Relaxed structures: Fm-3m NiO(100) on Pm-3m BaSnO3(100)

2 cells of NiO(100) on 2 of BaSnO3(100), with [011] along [011]; the film is strained by −0.5% and −0.7% in the plane and +0.5% along its normal. The learned potential PET-MAD placed the film on the substrate, for up to three pairs of terminations. DFT then relaxed up to 6 Å on each side of the interface, with the rest of the substrate held and the rest of the film rigid, and the same atoms of each slab alone.

The interface (10 Ba, 36 Ni, 66 O and 10 Sn atoms), relaxed in r2SCAN+rVV10:
122
Lattice="4.1233 4.1233 0 -4.1233 4.1233 0 0 0 51.2" pbc="T T F"
O 2.059 2.06 6.777
O 2.059 6.183 6.777
Ba -4.122 4.122 6.901
Ba 0.001 4.122 6.901
O 0 2.06 8.837
O -2.061 4.122 8.838
O 2.062 4.122 8.838
Sn -2.063 6.183 8.816
O 0 6.183 8.837
Sn 2.061 6.183 8.816
O -2.063 2.062 10.887
O 2.061 2.062 10.887
Ba -0.003 4.12 10.916
Ba 4.121 4.12 10.916
Sn -2.062 2.062 12.95
O 0 2.062 12.95
Sn 2.062 2.062 12.95
O -2.062 4.123 12.95
O 2.062 4.123 12.95
O 0 6.185 12.95
Ba 0 0 15.012
O -2.062 2.062 15.012
O 2.062 2.062 15.012
Ba 0 4.123 15.012
Sn -2.062 2.062 17.073
O 0 2.062 17.073
Sn 2.062 2.062 17.073
O -2.062 4.123 17.073
O 2.062 4.123 17.073
O 0 6.185 17.073
Ba 0 0 19.135
O -2.062 2.062 19.135
O 2.062 2.062 19.135
Ba 0 4.123 19.135
Sn -2.06 2.062 21.204
O 0.001 2.064 21.218
Sn 2.063 2.062 21.204
O -2.062 4.124 21.218
O 2.064 4.124 21.218
O 0.001 6.184 21.218
O -2.059 2.063 23.277
Ba -4.12 4.125 23.336
Ba 0.003 4.125 23.336
O -2.059 6.186 23.277
Sn -2.058 2.064 25.314
Sn -2.058 6.187 25.314
O 0.004 2.064 25.385
O -2.057 4.125 25.385
O 2.066 4.125 25.385
O 0.004 6.188 25.385
O -2.055 2.064 27.422
O -2.055 6.187 27.422
Ni 0.006 2.066 27.518
Ni -2.056 4.125 27.518
Ni 2.067 4.125 27.518
Ni 0.007 6.189 27.518
O -4.115 4.125 27.653
O 0.008 4.125 27.653
Ni -2.054 2.065 29.65
O 0.005 2.065 29.632
Ni -4.116 4.127 29.64
O -2.055 4.128 29.632
Ni 0.007 4.127 29.64
O 2.068 4.128 29.632
Ni -2.054 6.188 29.65
O 0.005 6.189 29.632
O 0.002 0.01 31.739
O -2.061 2.072 31.716
Ni 0.002 2.072 31.723
O 2.063 2.072 31.716
Ni -2.06 4.133 31.723
O 0.002 4.133 31.739
Ni 2.063 4.133 31.723
Ni 0.002 6.195 31.723
Ni -0.004 0.015 33.809
Ni -2.065 2.077 33.809
O -0.004 2.077 33.809
Ni 2.058 2.077 33.809
O -2.065 4.138 33.809
Ni -0.004 4.138 33.809
O 2.058 4.138 33.809
O -0.004 6.2 33.809
O -0.007 0.019 35.895
O -2.069 2.08 35.895
Ni -0.007 2.08 35.895
O 2.054 2.08 35.895
Ni -2.069 4.142 35.895
O -0.007 4.142 35.895
Ni 2.055 4.142 35.895
Ni -0.007 6.204 35.895
Ni -0.011 0.022 37.981
Ni -2.072 2.084 37.981
O -0.011 2.084 37.981
Ni 2.051 2.084 37.981
O -2.072 4.146 37.981
Ni -0.011 4.146 37.981
O 2.051 4.146 37.981
O -0.011 6.207 37.981
O -0.011 0.021 40.08
O -2.073 2.083 40.079
Ni -0.011 2.083 40.098
O 2.05 2.083 40.08
Ni -2.073 4.144 40.098
O -0.011 4.145 40.079
Ni 2.051 4.144 40.098
Ni -0.011 6.206 40.098
Ni -0.012 0.02 42.209
Ni -2.074 2.082 42.208
O -0.013 2.082 42.187
Ni 2.05 2.082 42.209
O -2.074 4.144 42.189
Ni -0.012 4.143 42.208
O 2.049 4.143 42.187
O -0.012 6.205 42.189
O -0.011 0.019 44.326
O -2.073 2.081 44.326
Ni -0.011 2.08 44.313
O 2.05 2.08 44.326
Ni -2.073 4.142 44.315
O -0.011 4.142 44.326
Ni 2.051 4.142 44.313
Ni -0.011 6.204 44.315

The strained slab of Fm-3m NiO(100) alone (36 Ni and 36 O atoms), relaxed in r2SCAN+rVV10:
72
Lattice="4.1233 4.1233 0 -4.1233 4.1233 0 0 0 30.24" pbc="T T F"
O -2.049 2.059 6.771
Ni 0.015 2.057 6.786
O -4.111 4.122 6.771
Ni -2.047 4.119 6.786
O 0.012 4.121 6.771
Ni 2.076 4.119 6.786
O -2.049 6.183 6.771
Ni 0.015 6.181 6.786
Ni -2.055 2.067 8.835
O 0.005 2.068 8.849
Ni -4.117 4.128 8.835
O -2.056 4.129 8.849
Ni 0.006 4.128 8.835
O 2.067 4.129 8.849
Ni -2.055 6.19 8.835
O 0.005 6.191 8.849
O 0.006 0.006 10.941
O -2.056 2.068 10.941
Ni 0.006 2.068 10.938
O 2.068 2.068 10.941
Ni -2.056 4.13 10.938
O 0.006 4.13 10.942
Ni 2.068 4.13 10.938
Ni 0.006 6.191 10.937
Ni 0.006 0.007 13.035
Ni -2.055 2.069 13.035
O 0.006 2.069 13.035
Ni 2.068 2.069 13.035
O -2.055 4.131 13.035
Ni 0.006 4.131 13.035
O 2.068 4.131 13.035
O 0.006 6.192 13.035
O 0.003 0.011 15.121
O -2.059 2.073 15.121
Ni 0.003 2.073 15.121
O 2.064 2.073 15.121
Ni -2.059 4.134 15.121
O 0.003 4.134 15.121
Ni 2.064 4.134 15.121
Ni 0.003 6.196 15.121
Ni -0.001 0.015 17.207
Ni -2.062 2.076 17.207
O -0.001 2.076 17.207
Ni 2.061 2.076 17.207
O -2.062 4.138 17.207
Ni -0.001 4.138 17.207
O 2.061 4.138 17.207
O -0.001 6.2 17.207
O -0.002 0.013 19.306
O -2.063 2.075 19.305
Ni -0.001 2.075 19.324
O 2.06 2.075 19.306
Ni -2.063 4.137 19.324
O -0.001 4.137 19.305
Ni 2.061 4.137 19.324
Ni -0.001 6.198 19.324
Ni -0.002 0.013 21.435
Ni -2.064 2.074 21.434
O -0.003 2.074 21.413
Ni 2.06 2.074 21.435
O -2.064 4.136 21.415
Ni -0.002 4.136 21.434
O 2.059 4.136 21.413
O -0.002 6.198 21.415
Ni -0.001 2.073 23.539
Ni -2.063 4.134 23.541
Ni 2.061 4.135 23.539
Ni -0.001 6.196 23.541
O -0.001 0.011 23.552
O -2.063 2.073 23.552
O 2.06 2.073 23.552
O -0.001 4.135 23.552
